Relaxed crystal structures

Ce3Rh7Sb4 (C2/m), relaxed in r2SCAN:
{"group": "C2/m", "cell": {"a": 16.268, "b": 4.288, "c": 9.676, "beta": 125.43}, "sites": [["Ce", "2a", 0, 0, 0], ["Ce", "4i", 0.3356, 0, 0.3233], ["Rh", "2c", 0, 0, 0.5], ["Rh", "4i", 0.1339, 0, 0.8574], ["Rh", "4i", 0.2999, 0, 0.6544], ["Rh", "4i", 0.4975, 0, 0.2946], ["Sb", "4i", 0.1156, 0, 0.3857], ["Sb", "4i", 0.3289, 0, 0.9547]]}

BaLaPd2Sb2 (P-3m1), relaxed in r2SCAN:
{"group": "P-3m1", "cell": {"a": 4.607, "c": 9.12}, "sites": [["Ba", "1a", 0, 0, 0], ["La", "1b", 0, 0, 0.5], ["Pd", "2d", "1/3", "2/3", 0.276], ["Sb", "2d", "1/3", "2/3", 0.7326]]}

Sr3Zn2Sb4 (C2/m), relaxed in r2SCAN:
{"group": "C2/m", "cell": {"a": 17.185, "b": 4.602, "c": 7.447, "beta": 112.82}, "sites": [["Sr", "2a", 0, 0, 0], ["Sr", "4i", 0.1418, 0, 0.5904], ["Zn", "4i", 0.3284, 0, 0.0303], ["Sb", "4i", 0.2068, 0, 0.1926], ["Sb", "4i", 0.4931, 0, 0.3046]]}

BaLaPd2Sb2 (P-3m1), relaxed in PBEsol:
{"group": "P-3m1", "cell": {"a": 4.562, "c": 8.942}, "sites": [["Ba", "1a", 0, 0, 0], ["La", "1b", 0, 0, 0.5], ["Pd", "2d", "1/3", "2/3", 0.2756], ["Sb", "2d", "1/3", "2/3", 0.7316]]}
